Relaxed crystal structures

Zr14Al28C34F (R3), no spin, relaxed in r2SCAN:
{"group": "R3", "cell": {"a": 8.845, "c": 41.034}, "sites": [["Zr", "3a", 0, 0, 0.3665], ["Zr", "9b", 0.143, 0.4288, 0.3669], ["Zr", "9b", 0.8597, 0.5747, 0.366], ["Zr", "3a", 0, 0, 0.6345], ["Zr", "9b", 0.1438, 0.4286, 0.6347], ["Zr", "9b", 0.8574, 0.5725, 0.6341], ["Al", "3a", 0, 0, 0.0845], ["Al", "9b", 0.1441, 0.4282, 0.0894], ["Al", "9b", 0.8582, 0.5721, 0.0894], ["Al", "3a", 0, 0, 0.912], ["Al", "9b", 0.1348, 0.418, 0.9121], ["Al", "9b", 0.8568, 0.5713, 0.9121], ["Al", "3a", 0, 0, 0.2033], ["Al", "9b", 0.1478, 0.4313, 0.1913], ["Al", "9b", 0.8595, 0.5686, 0.1913], ["Al", "3a", 0, 0, 0.812], ["Al", "9b", 0.1244, 0.4054, 0.8146], ["Al", "9b", 0.8552, 0.5715, 0.8121], ["C", "3a", 0, 0, 0.0004], ["C", "9b", 0.1436, 0.4289, 0.0002], ["C", "9b", 0.8584, 0.5716, 0.0005], ["F", "3a", 0, 0, 0.131], ["C", "9b", 0.1452, 0.4272, 0.137], ["C", "9b", 0.8592, 0.5725, 0.137], ["C", "3a", 0, 0, 0.8645], ["C", "9b", 0.1435, 0.4288, 0.8636], ["C", "9b", 0.855, 0.5714, 0.8648], ["C", "3a", 0, 0, 0.2617], ["C", "9b", 0.1428, 0.4291, 0.2662], ["C", "9b", 0.8567, 0.5707, 0.2661], ["C", "3a", 0, 0, 0.7348], ["C", "9b", 0.1441, 0.4302, 0.7355], ["C", "9b", 0.8564, 0.5716, 0.7348]]}

Zr8Al16C19F (R3m), no spin, relaxed in r2SCAN:
{"group": "R3m", "cell": {"a": 6.694, "c": 40.973}, "sites": [["Zr", "3a", 0, 0, 0.3665], ["Zr", "9b", 0.4986, 0.5014, 0.3658], ["Zr", "3a", 0, 0, 0.6354], ["Zr", "9b", 0.4994, 0.5006, 0.6346], ["Al", "3a", 0, 0, 0.0842], ["Al", "9b", 0.5012, 0.4988, 0.089], ["Al", "3a", 0, 0, 0.9128], ["Al", "9b", 0.5059, 0.4941, 0.9129], ["Al", "3a", 0, 0, 0.2044], ["Al", "9b", 0.5032, 0.4968, 0.1933], ["Al", "3a", 0, 0, 0.8132], ["Al", "9b", 0.5154, 0.4846, 0.8148], ["C", "3a", 0, 0, -0.0002], ["C", "9b", 0.4995, 0.5005, 0.0003], ["F", "3a", 0, 0, 0.1321], ["C", "9b", 0.5019, 0.4981, 0.1372], ["C", "3a", 0, 0, 0.8653], ["C", "9b", 0.4991, 0.5009, 0.8639], ["C", "3a", 0, 0, 0.2612], ["C", "9b", 0.4997, 0.5003, 0.2652], ["C", "3a", 0, 0, 0.7352], ["C", "9b", 0.4993, 0.5007, 0.7361]]}

Zr14Al28C35N (R3), no spin, relaxed in r2SCAN:
{"group": "R3", "cell": {"a": 8.814, "c": 41.189}, "sites": [["Zr", "3a", 0, 0, 0.3665], ["Zr", "9b", 0.1448, 0.4296, 0.3676], ["Zr", "9b", 0.8587, 0.5718, 0.3677], ["Zr", "3a", 0, 0, 0.6358], ["Zr", "9b", 0.1439, 0.4295, 0.6368], ["Zr", "9b", 0.8579, 0.5721, 0.6363], ["Al", "3a", 0, 0, 0.0896], ["Al", "9b", 0.1456, 0.433, 0.0879], ["Al", "9b", 0.8543, 0.5729, 0.0908], ["Al", "3a", 0, 0, 0.9144], ["Al", "9b", 0.138, 0.4213, 0.9148], ["Al", "9b", 0.8633, 0.5794, 0.9148], ["Al", "3a", 0, 0, 0.2052], ["Al", "9b", 0.148, 0.4344, 0.2007], ["Al", "9b", 0.847, 0.5716, 0.1942], ["Al", "3a", 0, 0, 0.8141], ["Al", "9b", 0.1413, 0.4413, 0.816], ["Al", "9b", 0.8772, 0.5968, 0.8173], ["C", "3a", 0, 0, 0.0021], ["C", "9b", 0.1432, 0.4285, 0.0015], ["C", "9b", 0.8573, 0.571, 0.0017], ["N", "3a", 0, 0, 0.1361], ["C", "9b", 0.1819, 0.4784, 0.1364], ["C", "9b", 0.8439, 0.5796, 0.1391], ["C", "3a", 0, 0, 0.8669], ["C", "9b", 0.1383, 0.4332, 0.8656], ["C", "9b", 0.8622, 0.5783, 0.8666], ["C", "3a", 0, 0, 0.2631], ["C", "9b", 0.1436, 0.4299, 0.2653], ["C", "9b", 0.8549, 0.5708, 0.2674], ["C", "3a", 0, 0, 0.737], ["C", "9b", 0.1406, 0.4298, 0.7377], ["C", "9b", 0.8593, 0.5736, 0.7359], ["C", "3a", 0, 0, 0.4686]]}

Zr14Al28C35O (R3), no spin, relaxed in r2SCAN:
{"group": "R3", "cell": {"a": 8.812, "c": 41.156}, "sites": [["Zr", "3a", 0, 0, 0.3665], ["Zr", "9b", 0.145, 0.4298, 0.3677], ["Zr", "9b", 0.8593, 0.5725, 0.3676], ["Zr", "3a", 0, 0, 0.6361], ["Zr", "9b", 0.1442, 0.43, 0.6372], ["Zr", "9b", 0.8576, 0.572, 0.6367], ["Al", "3a", 0, 0, 0.089], ["Al", "9b", 0.1465, 0.4339, 0.0878], ["Al", "9b", 0.855, 0.5729, 0.091], ["Al", "3a", 0, 0, 0.9147], ["Al", "9b", 0.1394, 0.4213, 0.9152], ["Al", "9b", 0.8652, 0.5819, 0.9154], ["Al", "3a", 0, 0, 0.2062], ["Al", "9b", 0.1485, 0.4348, 0.2037], ["Al", "9b", 0.8473, 0.5722, 0.1947], ["Al", "3a", 0, 0, 0.8144], ["Al", "9b", 0.1255, 0.4315, 0.8163], ["Al", "9b", 0.8772, 0.5954, 0.8182], ["C", "3a", 0, 0, 0.0024], ["C", "9b", 0.1431, 0.4282, 0.0018], ["C", "9b", 0.8572, 0.5706, 0.0018], ["O", "3a", 0, 0, 0.136], ["C", "9b", 0.181, 0.4783, 0.1364], ["C", "9b", 0.8452, 0.5814, 0.1395], ["C", "3a", 0, 0, 0.867], ["C", "9b", 0.1378, 0.4344, 0.8654], ["C", "9b", 0.8622, 0.5784, 0.8672], ["C", "3a", 0, 0, 0.2626], ["C", "9b", 0.1434, 0.4296, 0.2645], ["C", "9b", 0.854, 0.5705, 0.2675], ["C", "3a", 0, 0, 0.7375], ["C", "9b", 0.141, 0.4309, 0.7389], ["C", "9b", 0.8593, 0.5738, 0.7362], ["C", "3a", 0, 0, 0.4689]]}
